Relaxed surfaces of SnSe2 (Fd-3m)

Miller indices refer to the conventional cell with roughly a = 10.9 Å. A slab's termination, or an adsorbate's site, needn't be the most stable one. Unless it was free, the lattice is the bulk crystal's, which may come from another functional.

A (110) slab (24 Se and 12 Sn atoms), relaxed in r2SCAN+rVV10 with the first 18 atoms held:
36
Lattice="7.6679 0 0 0 10.8441 0 0 0 25.7849" pbc="T T F"
Se 1.917 -0.001 10.974
Se 5.751 0.001 10.974
Sn 1.917 2.711 10.975
Se 1.917 5.423 10.977
Se 5.751 5.421 10.977
Sn 5.751 8.133 10.975
Sn 0 0 12.892
Sn 3.834 0 12.892
Se 3.835 2.712 12.892
Se 7.666 2.712 12.892
Se 0.001 8.132 12.892
Se 3.832 8.132 12.892
Se 1.917 -0.001 14.811
Se 5.751 0.001 14.811
Sn 1.917 2.711 14.809
Se 1.917 5.423 14.808
Se 5.751 5.421 14.808
Sn 5.751 8.133 14.809
Sn 1.917 2.712 7.136
Se 1.917 5.445 7.142
Se 5.751 5.399 7.142
Sn 5.751 8.132 7.136
Se 3.841 2.715 9.069
Se 7.661 2.715 9.069
Sn 0 5.422 9.066
Sn 3.834 5.422 9.066
Se 0.007 8.129 9.069
Se 3.827 8.129 9.069
Se 0.106 2.413 16.829
Se 3.728 2.413 16.829
Sn 0 5.422 16.791
Sn 3.834 5.422 16.791
Se 3.94 8.431 16.829
Se 7.562 8.431 16.829
Se 1.917 2.913 18.275
Se 5.751 7.931 18.275

A (311) slab (32 Se and 16 Sn atoms), relaxed in r2SCAN+rVV10 with the first 17 atoms held:
48
Lattice="7.6679 0 0 -3.834 12.7158 0 0 0 28.1775" pbc="T T F"
Sn -1.917 9.826 12.044
Se 1.917 5.201 12.86
Se 5.751 5.2 12.862
Se 0.001 11.559 12.863
Se 3.832 11.559 12.863
Sn 1.917 0.578 13.679
Sn 0 6.936 13.679
Sn 3.834 6.936 13.679
Se -0.001 2.312 14.496
Se 3.835 2.312 14.496
Se -1.917 8.671 14.498
Se 1.917 8.672 14.496
Sn 1.917 4.046 15.314
Se -0.001 5.779 16.132
Se 3.835 5.779 16.132
Se -1.917 12.136 16.132
Se 1.917 12.137 16.13
Sn 1.917 12.297 7.139
Se -0.045 1.337 8.025
Se 3.879 1.337 8.025
Sn 5.751 3.011 9.115
Se -0.069 4.814 9.336
Se 3.903 4.814 9.336
Se -1.917 11.037 9.567
Se 1.917 11.058 9.582
Sn 0.006 0.043 10.425
Sn 3.828 0.043 10.425
Sn 5.751 6.223 10.476
Se 1.917 1.771 11.249
Se -0.033 8.095 11.192
Se 3.867 8.095 11.192
Se 5.751 1.731 11.394
Sn -0.036 1.204 16.943
Sn 3.87 1.204 16.943
Sn 1.917 7.48 16.853
Se 1.917 2.939 17.734
Se -0.142 9.014 17.831
Se 3.976 9.014 17.831
Se 5.751 2.728 17.964
Sn 1.917 11.146 18.69
Se 0.108 0.336 19.539
Se 3.725 0.336 19.539
Se 1.917 6.027 19.452
Se -1.917 11.519 19.594
Sn 0.193 7.91 20.074
Sn 3.641 7.91 20.074
Se -1.917 7.209 21.358
Se 1.917 9.106 21.597

A (310) slab (48 Se and 24 Sn atoms), relaxed in r2SCAN+rVV10:
72
Lattice="10.8441 0 0 0 17.146 0 0 0 24.5703" pbc="T T F"
Se 9.519 2.436 6.783
Se 0.182 0.676 7.003
Sn 8.054 9.445 7.14
Se 5.326 9.519 7.184
Se 2.636 3.707 7.778
Se 2.712 12.109 7.773
Se 7.962 12.023 8.006
Sn 0.168 3.804 8.304
Sn 5.244 12.032 8.292
Se 5.318 14.592 8.597
Se 0.003 6.292 8.705
Se 5.321 6.034 8.809
Se 0.016 14.475 8.807
Sn 2.766 14.377 9.026
Sn 2.593 5.966 9.074
Sn 10.734 17.08 9.543
Se 2.67 17.041 9.597
Se 8.091 0.087 9.66
Se 2.672 8.553 9.729
Sn 5.375 8.581 9.732
Se 8.066 8.576 9.743
Se 0.002 2.545 10.586
Se 5.451 2.544 10.582
Sn 8.087 11.15 10.585
Se 10.786 11.122 10.573
Se 5.357 11.107 10.733
Sn 8.158 2.325 10.832
Se 8.138 5.05 11.158
Sn 5.383 5.123 11.372
Se 8.073 13.728 11.408
Sn 10.775 13.721 11.409
Se 2.672 5.097 11.542
Se 2.668 13.663 11.545
Sn 2.669 16.299 12.191
Se 10.82 16.324 12.186
Se 5.4 7.671 12.289
Se 5.4 16.334 12.282
Sn 2.669 7.705 12.379
Se 10.82 7.681 12.384
Se 2.672 1.762 13.029
Se 2.668 10.342 13.026
Sn 5.383 1.735 13.198
Se 8.073 10.276 13.162
Sn 10.775 10.283 13.161
Se 8.138 1.808 13.413
Sn 8.158 4.533 13.739
Se 5.357 12.898 13.837
Se 0.002 4.313 13.984
Se 5.451 4.314 13.988
Sn 8.087 12.855 13.985
Se 10.786 12.882 13.997
Sn 5.375 15.424 14.839
Se 8.066 15.429 14.828
Se 2.672 15.451 14.842
Se 8.091 6.772 14.91
Sn 10.734 6.924 15.027
Se 2.67 6.964 14.973
Sn 2.593 0.893 15.496
Sn 2.766 9.627 15.545
Se 5.321 0.825 15.761
Se 0.016 9.529 15.763
Se 0.003 0.566 15.866
Se 5.318 9.412 15.974
Sn 0.168 3.055 16.266
Sn 5.244 11.972 16.278
Se 7.962 11.981 16.564
Se 2.636 3.151 16.792
Se 2.712 11.896 16.798
Se 5.326 14.486 17.386
Sn 8.054 14.559 17.43
Se 0.182 6.183 17.567
Se 9.519 4.423 17.787

A (210) slab (40 Se and 20 Sn atoms), relaxed in r2SCAN+rVV10 with the first 24 atoms held:
60
Lattice="10.8441 0 0 -5.4221 12.1241 0 0 0 27.6193" pbc="T T F"
Se 2.71 1.214 11.991
Sn 5.422 1.212 11.991
Se 8.134 1.211 11.992
Se -0.001 7.274 11.99
Sn 2.711 7.274 11.991
Se 5.423 7.275 11.992
Se 0.001 3.637 13.202
Se 5.421 3.638 13.205
Sn 8.133 3.637 13.203
Se -2.712 9.698 13.204
Sn 0 9.699 13.203
Se 2.712 9.701 13.203
Sn 2.711 0 14.416
Se 5.423 0 14.417
Se 10.843 0 14.414
Se -2.712 6.063 14.415
Sn 0 6.062 14.416
Se 2.712 6.061 14.416
Sn 0 2.425 15.628
Se 2.712 2.426 15.628
Se 8.132 2.423 15.629
Se -0.001 8.487 15.63
Sn 2.711 8.487 15.628
Se 5.423 8.486 15.627
Se -4.057 11.318 7.091
Se 7.93 0.232 8.108
Se 4.239 7.716 8.14
Se 5.637 5.844 8.21
Se 2.97 0.283 8.398
Sn 10.415 0.224 8.541
Se -0.185 2.637 9.222
Se 5.368 2.393 9.53
Se -2.571 8.581 9.513
Sn 8.094 2.362 9.667
Sn 5.814 8.68 9.855
Se 2.64 5.103 10.637
Sn 5.253 4.845 10.683
Se 8.035 4.827 10.729
Sn -2.548 10.962 10.661
Se 0.13 10.898 10.793
Se 5.417 11.054 10.811
Se 5.388 4.883 16.689
Sn 8.126 4.83 16.836
Se 2.722 10.925 16.79
Se -0.011 4.842 16.868
Se -2.714 10.931 16.904
Sn 5.435 10.904 16.851
Sn 2.781 1.314 17.974
Se 2.684 7.262 18.039
Sn 5.384 7.256 18.042
Se 0.037 1.175 18.087
Se -2.752 7.23 18.063
Se 5.351 1.081 18.314
Sn 5.258 3.589 18.959
Se 7.975 3.551 19.249
Sn 2.665 9.72 19.246
Se 5.407 9.658 19.277
Se 2.743 3.384 19.536
Se 5.323 5.923 20.416
Sn 8.039 5.966 20.494

A (511) slab (80 Se and 40 Sn atoms), relaxed in r2SCAN+rVV10:
120
Lattice="15.3359 0 0 -3.834 19.9219 0 0 0 24.7147" pbc="T T F"
Se 5.682 1.117 6.813
Sn 9.511 18.834 7.143
Se 3.47 0.878 7.518
Se 1.958 10.785 7.473
Se 9.576 10.836 7.489
Se -0.128 0.838 7.667
Se 11.482 0.825 7.694
Se -1.913 10.755 7.651
Se 5.758 10.823 7.69
Sn 0.155 12.426 8.366
Sn 3.688 12.487 8.428
Sn 7.8 12.499 8.449
Sn 11.356 12.473 8.414
Se 1.89 14.365 8.376
Sn 13.367 2.675 8.486
Sn 5.912 3.024 8.458
Se -0.114 4.487 8.452
Se 11.523 4.483 8.475
Se 3.968 4.646 8.451
Se 9.584 14.392 8.464
Se 7.785 4.716 8.557
Se -1.921 14.256 8.61
Se 5.73 14.313 8.725
Sn 13.385 6.038 9.394
Sn 5.804 6.214 9.417
Se 1.963 18.209 9.549
Se -2.023 18.052 9.636
Se -0.045 8.02 9.681
Se 11.54 8.042 9.692
Se 3.878 8.128 9.723
Se 7.641 8.163 9.733
Se 5.671 18.062 9.83
Se 9.524 18.097 9.782
Sn -0.022 19.887 10.007
Sn -1.9 9.881 10.226
Sn 15.29 0.004 10.27
Sn 5.738 9.982 10.303
Sn 7.586 19.908 10.278
Sn 3.684 19.763 10.585
Se 1.866 1.829 10.733
Se 9.417 1.762 10.744
Se 5.687 1.859 10.787
Se 13.342 1.815 10.945
Se 0.018 11.738 10.885
Se 11.547 11.741 10.924
Se 3.814 11.792 10.947
Se 7.653 11.798 10.955
Sn -1.876 13.641 11.283
Sn 5.722 13.703 11.407
Se 0.05 15.527 11.596
Se 1.936 5.526 11.79
Se 7.682 15.526 11.844
Se 11.537 15.453 11.795
Se 5.775 5.527 11.949
Se 9.569 5.567 11.852
Se 13.4 5.468 11.962
Se 3.824 15.503 12.002
Sn -1.928 17.362 12.242
Sn -0.002 7.333 12.321
Sn 3.834 7.378 12.357
Sn 7.669 7.424 12.394
Sn 11.502 7.378 12.357
Sn 5.762 17.317 12.473
Se 0.01 19.175 12.713
Se 1.893 9.23 12.765
Se 9.604 9.289 12.753
Se 5.732 9.23 12.924
Se 13.434 9.19 12.863
Se 7.632 19.226 12.92
Se 11.488 19.153 12.871
Se 3.784 19.152 13.119
Sn 1.946 1.054 13.308
Sn 9.544 1.116 13.432
Se 0.015 2.959 13.76
Se 3.854 2.965 13.768
Se 7.65 3.019 13.83
Se 11.457 3.016 13.791
Se 9.662 12.942 13.77
Se 1.981 12.898 13.927
Se 5.802 12.928 13.981
Se -1.749 12.995 13.971
Sn 0.15 14.916 14.13
Sn 1.93 4.775 14.412
Sn 7.714 14.753 14.445
Sn 11.584 14.77 14.437
Sn 9.568 4.876 14.488
Sn 3.856 14.792 14.707
Se -1.837 16.617 14.885
Se 9.646 16.582 14.933
Se 0.027 6.594 14.982
Se 3.79 6.629 14.992
Se 7.713 6.737 15.034
Se 11.463 6.715 15.022
Se 5.857 16.627 15.079
Se 1.871 16.469 15.166
Sn 1.864 8.543 15.298
Sn 9.619 8.719 15.321
Se 1.938 0.444 15.99
Se 9.588 0.501 16.105
Se -0.117 10.041 16.158
Se 11.481 10.274 16.239
Sn 9.637 12.081 16.229
Se 5.778 0.392 16.339
Se 13.42 0.365 16.251
Sn -0.132 2.257 16.266
Sn 3.98 2.27 16.287
Sn 7.513 2.331 16.349
Sn 11.647 2.284 16.301
Se 3.7 10.111 16.264
Se 7.782 10.27 16.263
Sn 1.756 11.732 16.257
Se 1.91 3.934 17.025
Se 7.795 13.919 17.048
Se 11.522 13.932 17.021
Se 9.581 4.001 17.064
Se 13.428 3.921 17.226
Se 5.71 3.972 17.242
Se 4.198 13.879 17.196
Sn 9.658 15.845 17.571
Se 1.986 13.64 17.902

A (310) slab (48 Se and 24 Sn atoms), relaxed in r2SCAN+rVV10:
72
Lattice="10.8441 0 0 0 17.146 0 0 0 26.2849" pbc="T T F"
Se 6.675 11.258 6.709
Se 2.421 12.278 7.771
Se 8.302 12.418 7.923
Sn 4.904 12.277 8.202
Se 5.177 14.756 8.632
Sn 2.815 5.93 8.85
Se 5.529 5.976 8.936
Se 10.782 14.748 8.876
Sn 2.615 14.569 9.07
Se 8.052 8.695 9.421
Se 8.118 0.174 9.509
Se 2.938 8.568 9.603
Se 2.525 0.055 9.746
Sn 10.661 0.086 10.03
Sn 5.59 8.5 9.974
Se 10.733 2.657 10.334
Sn 8.164 11.181 10.29
Se 0.033 11.2 10.495
Se 5.416 11.18 10.528
Se 5.441 2.577 10.663
Sn 8.192 2.404 10.805
Se 8.139 5.07 11.436
Se 8.092 13.744 11.379
Sn 5.458 5.117 11.516
Se 2.761 5.159 11.485
Sn 10.755 13.737 11.466
Se 2.62 13.755 11.545
Se 0.042 7.718 12.163
Sn 2.741 7.739 12.249
Se 5.353 16.319 12.269
Se 5.459 7.716 12.449
Sn 2.646 16.369 12.387
Se 10.763 16.285 12.465
Se 2.697 10.348 12.976
Se 8.088 10.273 12.967
Sn 10.779 10.301 13.032
Se 2.666 1.729 13.318
Sn 5.357 1.701 13.253
Se 8.119 1.654 13.309
Se 0.037 4.286 13.836
Se 5.341 12.863 13.82
Sn 8.068 12.779 13.898
Sn 8.163 4.263 14.036
Se 10.775 12.83 14.016
Se 5.464 4.284 14.121
Se 8.042 15.393 14.74
Se 8.183 6.843 14.8
Sn 0.036 6.886 14.769
Se 2.717 6.932 14.848
Sn 5.333 15.411 14.819
Se 2.67 15.404 14.906
Sn 2.769 9.598 15.48
Se 0.019 9.425 15.621
Se 5.455 0.802 15.79
Se 10.838 0.823 15.757
Sn 2.742 0.821 15.994
Se 5.311 9.345 15.951
Sn 0.168 3.503 16.311
Sn 5.239 11.916 16.255
Se 7.947 11.947 16.539
Se 8.36 3.434 16.682
Se 2.696 11.828 16.776
Se 2.63 3.307 16.864
Sn 8.037 14.579 17.215
Se 0.107 6.026 17.349
Sn 8.237 6.072 17.435
Se 5.36 14.4 17.409
Se 10.599 14.392 17.653
Sn 10.326 16.871 18.082
Se 2.88 16.731 18.362
Se 7.843 16.87 18.514
Se 1.253 0.744 19.576

A (311) slab (32 Se and 16 Sn atoms), relaxed in r2SCAN+rVV10 with the first 16 atoms held:
48
Lattice="7.6679 0 0 -3.834 12.7158 0 0 0 27.361" pbc="T T F"
Se 1.917 5.201 12.044
Se 5.751 5.2 12.046
Se 0.001 11.559 12.046
Se 3.832 11.559 12.046
Sn 1.917 0.578 12.863
Sn 0 6.936 12.863
Sn 3.834 6.936 12.863
Se -0.001 2.312 13.679
Se 3.835 2.312 13.679
Se -1.917 8.671 13.682
Se 1.917 8.672 13.68
Sn 1.917 4.046 14.498
Se -0.001 5.779 15.316
Se 3.835 5.779 15.316
Se -1.917 12.136 15.315
Se 1.917 12.137 15.313
Se 4.547 1.177 7.084
Se 6.955 1.177 7.084
Sn 5.751 3.15 8.528
Se -0.039 4.876 8.584
Se 3.873 4.876 8.584
Se -1.917 10.962 8.678
Se 1.917 10.843 8.938
Sn 0.085 12.585 9.556
Sn 3.749 12.585 9.556
Sn 5.751 6.308 9.692
Se 1.917 1.63 10.207
Se -0.025 8.12 10.37
Se 3.859 8.12 10.37
Se 5.751 1.666 10.644
Sn -1.917 9.852 11.213
Sn 0.002 1.147 16.14
Sn 3.832 1.147 16.14
Sn 1.917 7.496 16.118
Se 0.002 9.301 16.835
Se 3.832 9.301 16.835
Se 5.751 2.889 16.913
Se 1.917 2.887 16.969
Sn 1.917 11.01 17.772
Se 1.917 6.432 18.65
Se -3.828 12.701 18.596
Se -0.006 12.701 18.596
Se 5.751 6.303 18.817
Sn -0.145 8.181 19.191
Sn 3.979 8.181 19.191
Sn 5.751 1.766 19.409
Se 1.917 9.725 20.191
Se -1.917 9.609 20.446

A (111) slab (32 Se and 16 Sn atoms), relaxed in r2SCAN+rVV10 with the first 24 atoms held:
48
Lattice="7.6679 0 0 0 13.2813 0 0 0 25.2383" pbc="T T F"
Sn 0 0 10.27
Sn 1.917 3.32 10.27
Sn 5.751 3.32 10.27
Sn 3.834 6.641 10.27
Sn 1.917 9.961 10.27
Sn 5.751 9.961 10.27
Se 0 2.214 11.837
Se 3.834 2.212 11.836
Se 1.916 5.535 11.836
Se 5.752 5.535 11.836
Se 0 8.852 11.836
Se 3.834 8.854 11.837
Se 1.918 12.175 11.836
Se 5.749 12.175 11.836
Sn 3.834 4.427 13.401
Sn 0 11.068 13.401
Se 0 0.002 14.965
Se 3.834 0 14.964
Se 1.916 3.319 14.965
Se 5.752 3.319 14.965
Se 0 6.641 14.964
Se 3.834 6.642 14.965
Se 1.918 9.96 14.965
Se 5.749 9.96 14.965
Sn 0 2.213 7.134
Sn 3.834 8.854 7.134
Se 1.923 1.103 8.715
Se 5.744 1.105 8.714
Se 3.833 4.428 8.691
Se 7.667 4.433 8.714
Se 1.911 7.744 8.715
Se 5.758 7.745 8.714
Se 0.001 11.068 8.691
Se 3.835 11.074 8.714
Sn 1.993 5.458 16.418
Sn 1.841 12.099 16.418
Sn 4.084 2.122 16.617
Sn 5.716 5.642 16.6
Sn 7.418 8.762 16.617
Sn 5.786 12.282 16.6
Se 6.127 1.222 17.983
Se 5.375 7.862 17.983
Se 3.84 4.338 18.107
Se 7.662 10.978 18.107
Se 2.505 0.497 18.404
Se 0.112 5.041 18.379
Se 1.329 7.138 18.404
Se 3.722 11.682 18.379

A (311) slab (64 Se and 32 Sn atoms), relaxed in r2SCAN+rVV10:
96
Lattice="13.2813 0 0 4.4271 14.683 0 0 0 27.3585" pbc="T T F"
Sn 5.694 8.216 7.014
Se 9.317 14.512 7.305
Se 12.934 2.155 7.396
Se 14.878 9.574 7.499
Se 7.896 9.522 7.728
Se 6.743 5.928 7.843
Se 13.27 6.052 7.95
Se 15.535 13.367 7.915
Se 3.778 1.766 7.958
Sn 13.279 0.044 8.892
Sn 14.235 3.748 8.941
Sn 8.537 7.382 8.941
Sn 15.434 7.481 8.939
Sn 16.55 10.941 8.94
Sn 11.115 14.537 9.125
Se 5.543 12.33 9.224
Se 3.26 4.994 9.323
Se 8.762 1.357 9.462
Se 9.924 5.065 9.563
Se 4.493 8.625 9.576
Se 10.985 8.668 9.587
Se 12.199 12.249 9.556
Se 2.365 1.244 9.793
Sn 12.074 6.4 10.413
Sn 14.414 13.7 10.35
Se 12.127 0.493 11.186
Se 6.617 3.994 11.207
Se 15.398 11.333 11.241
Se 8.878 11.366 11.222
Se 5.487 0.324 11.341
Se 13.187 4.001 11.286
Se 14.327 7.725 11.279
Se 7.662 7.694 11.399
Sn 7.744 1.714 12.103
Sn 8.839 5.335 12.067
Sn 2.216 5.354 12.052
Sn 9.948 9.003 12.064
Sn 11.092 12.612 12.149
Sn 4.433 12.703 12.071
Se 3.321 2.979 12.801
Se 10.003 2.982 12.799
Se 4.447 6.668 12.813
Se 5.564 10.325 12.826
Se 13.311 14.032 12.813
Se 6.715 14.072 12.843
Se 11.05 6.668 12.905
Se 12.224 10.293 12.872
Sn 5.539 4.333 13.683
Sn 7.742 11.685 13.675
Se 6.567 1.946 14.516
Se 13.252 1.986 14.545
Se 7.717 5.693 14.532
Se 14.338 5.724 14.486
Se 15.513 9.35 14.453
Se 8.834 9.35 14.546
Se 9.96 13.039 14.558
Se 16.559 13.035 14.56
Sn 2.19 3.406 15.209
Sn 8.848 3.315 15.288
Sn 3.334 7.015 15.294
Sn 4.442 10.682 15.292
Sn 11.065 10.664 15.307
Sn 5.537 14.304 15.256
Se 3.368 1.011 16.018
Se 5.619 8.323 15.96
Se 4.403 4.652 16.136
Se 11.164 4.685 16.118
Se 12.235 8.293 16.08
Se 13.376 12.016 16.073
Se 10.008 0.842 16.173
Se 6.664 12.024 16.152
Sn 14.489 9.617 16.945
Sn 12.148 2.318 17.008
Se 6.489 0.091 17.566
Se 14.364 3.769 17.802
Se 2.296 7.35 17.772
Se 8.788 7.393 17.782
Se 3.357 10.953 17.796
Se 4.519 14.66 17.897
Se 10.022 11.024 18.035
Se 7.738 3.688 18.134
Sn 2.167 1.481 18.234
Sn 10.012 5.077 18.418
Sn 11.129 8.536 18.42
Sn 4.745 8.636 18.417
Sn 12.328 12.269 18.418
Sn 8.857 1.291 18.467
Se 11.027 2.651 19.443
Se 13.293 9.966 19.409
Se 9.504 14.251 19.4
Se 6.538 10.09 19.516
Se 5.385 6.496 19.63
Se 11.685 6.443 19.859
Se 13.629 13.863 19.963
Se 3.964 1.506 20.053
Sn 7.587 7.802 20.345

A (311) slab (64 Se and 32 Sn atoms), relaxed in r2SCAN+rVV10:
96
Lattice="13.2813 0 0 4.4271 14.683 0 0 0 27.3585" pbc="T T F"
Sn 5.705 8.214 6.985
Se 9.344 14.529 7.303
Se 12.904 2.158 7.435
Se 14.824 9.587 7.546
Se 7.891 9.528 7.732
Se 6.764 5.934 7.828
Se 15.594 13.349 7.921
Se 3.788 1.774 7.951
Se 13.277 6.044 7.951
Sn 0.021 0.05 8.923
Sn 8.54 7.39 8.947
Sn 15.424 7.481 8.947
Sn 14.241 3.75 8.954
Sn 16.541 10.932 8.96
Sn 11.129 14.55 9.133
Se 8.774 1.372 9.449
Se 3.269 5.003 9.361
Se 5.551 12.323 9.397
Se 4.497 8.62 9.549
Se 12.193 12.25 9.54
Se 9.928 5.057 9.568
Se 10.984 8.661 9.576
Se 2.39 1.252 9.794
Sn 12.075 6.395 10.419
Sn 14.408 13.703 10.364
Se 12.177 0.439 11.246
Se 6.627 3.992 11.215
Se 8.877 11.365 11.217
Se 5.481 0.329 11.338
Se 13.196 3.999 11.302
Se 14.332 7.718 11.293
Se 15.448 11.346 11.288
Se 7.665 7.694 11.407
Sn 7.758 1.706 12.106
Sn 8.852 5.335 12.068
Sn 2.216 5.351 12.057
Sn 9.954 9.007 12.064
Sn 11.094 12.616 12.146
Sn 4.448 12.692 12.062
Se 3.318 2.978 12.797
Se 10.008 2.985 12.848
Se 4.441 6.669 12.807
Se 5.542 10.349 12.805
Se 13.316 14.026 12.84
Se 6.67 14.054 12.809
Se 11.059 6.673 12.911
Se 12.23 10.296 12.875
Sn 5.531 4.335 13.682
Sn 7.751 11.683 13.677
Se 15.504 9.345 14.447
Se 6.611 1.963 14.55
Se 13.247 1.991 14.519
Se 14.332 5.722 14.483
Se 16.555 13.033 14.511
Se 7.739 5.669 14.553
Se 8.84 9.349 14.551
Se 9.964 13.04 14.561
Sn 2.187 3.402 15.213
Sn 8.833 3.326 15.297
Sn 3.327 7.011 15.295
Sn 4.429 10.683 15.291
Sn 11.066 10.667 15.301
Sn 5.523 14.312 15.253
Se 3.373 1.006 16.02
Se 5.616 8.324 15.952
Se 9.959 0.896 16.112
Se 4.404 4.653 16.142
Se 11.115 4.672 16.071
Se 12.23 8.3 16.065
Se 6.654 12.026 16.144
Se 13.367 12.018 16.056
Sn 14.488 9.623 16.94
Sn 12.154 2.315 16.995
Se 6.464 0.082 17.564
Se 14.37 3.767 17.818
Se 2.297 7.357 17.783
Se 8.785 7.398 17.809
Se 3.354 10.961 17.791
Se 4.507 14.646 17.91
Se 7.73 3.695 17.962
Se 10.012 11.015 17.998
Sn 2.152 1.468 18.225
Sn 8.833 1.285 18.436
Sn 10.021 5.086 18.399
Sn 11.139 8.537 18.411
Sn 4.741 8.628 18.411
Sn 12.321 12.268 18.404
Se 10.969 2.669 19.437
Se 13.286 9.974 19.408
Se 9.493 14.244 19.408
Se 6.517 10.084 19.53
Se 5.39 6.49 19.627
Se 11.738 6.43 19.812
Se 13.658 13.86 19.924
Se 3.937 1.489 20.056
Sn 7.576 7.804 20.373

A (100) slab (16 Se and 8 Sn atoms), relaxed in r2SCAN+rVV10:
24
Lattice="7.6679 0 0 0 7.6679 0 0 0 22.4152" pbc="T T F"
Se 1.917 1.987 6.895
Se 1.917 5.681 6.895
Se 5.751 2.015 7.119
Se 5.751 5.653 7.119
Sn 0.145 3.834 7.367
Sn 3.689 3.834 7.367
Se 0.004 0 9.826
Se 3.83 0 9.826
Sn 5.751 1.895 9.849
Sn 5.751 5.773 9.849
Se 3.84 3.834 9.98
Se 7.662 3.834 9.98
Se 1.917 1.911 12.435
Se 1.917 5.757 12.435
Sn 3.856 0 12.566
Sn 7.646 0 12.566
Se 5.751 1.921 12.589
Se 5.751 5.747 12.589
Sn 1.917 2.062 15.048
Sn 1.917 5.606 15.048
Se 0.098 0 15.296
Se 3.736 0 15.296
Se 0.07 3.834 15.52
Se 3.764 3.834 15.52

A (210) slab (40 Se and 20 Sn atoms), relaxed in r2SCAN+rVV10 with the first 18 atoms held:
60
Lattice="10.8441 0 0 -5.4221 12.1241 0 0 0 26.4069" pbc="T T F"
Se 0.001 3.637 11.99
Se 5.421 3.638 11.992
Sn 8.133 3.637 11.991
Se -2.712 9.698 11.992
Sn 0 9.699 11.991
Se 2.712 9.701 11.991
Sn 2.711 0 13.203
Se 5.423 0 13.205
Se 10.843 0 13.202
Se -2.712 6.063 13.203
Sn 0 6.062 13.203
Se 2.712 6.061 13.204
Sn 0 2.425 14.416
Se 2.712 2.426 14.415
Se 8.132 2.423 14.416
Se -0.001 8.487 14.417
Sn 2.711 8.487 14.416
Se 5.423 8.486 14.414
Sn -5.294 11.908 6.908
Se 4.237 7.676 7.037
Se 5.652 5.824 7.053
Se 2.687 0.343 7.263
Se -0.568 2.364 7.434
Se 5.553 2.321 8.265
Se -2.642 8.608 8.288
Sn 8.136 2.519 8.645
Sn 5.769 8.674 8.787
Sn -2.639 11.013 9.412
Sn 5.267 4.833 9.493
Se 2.653 4.986 9.475
Se 8.114 4.914 9.61
Se 0.075 10.929 9.573
Se 5.368 11.058 9.579
Se 0.018 7.296 10.737
Se 2.717 1.238 10.81
Sn 5.402 1.194 10.808
Se 8.16 1.158 10.855
Sn 2.692 7.137 10.879
Se 5.403 7.22 10.886
Se 0.07 4.88 15.595
Se 5.442 4.885 15.612
Se -2.759 10.858 15.595
Sn 5.469 10.923 15.598
Se 2.721 10.956 15.604
Sn 8.201 4.852 15.689
Sn 2.668 1.326 16.817
Sn 5.484 7.319 16.833
Se -2.691 7.351 16.803
Se 0.015 1.181 16.898
Se 2.726 7.286 16.878
Se 4.648 0.071 17.886
Sn 2.807 9.708 17.905
Sn 5.022 3.896 17.995
Se 8.487 3.824 18.094
Se 5.432 9.719 18.105
Se 2.544 3.578 18.174
Se 6.348 1.76 18.254
Se 5.442 6.083 19.296
Sn -2.591 6.182 19.275
Se 1.332 10.463 19.61
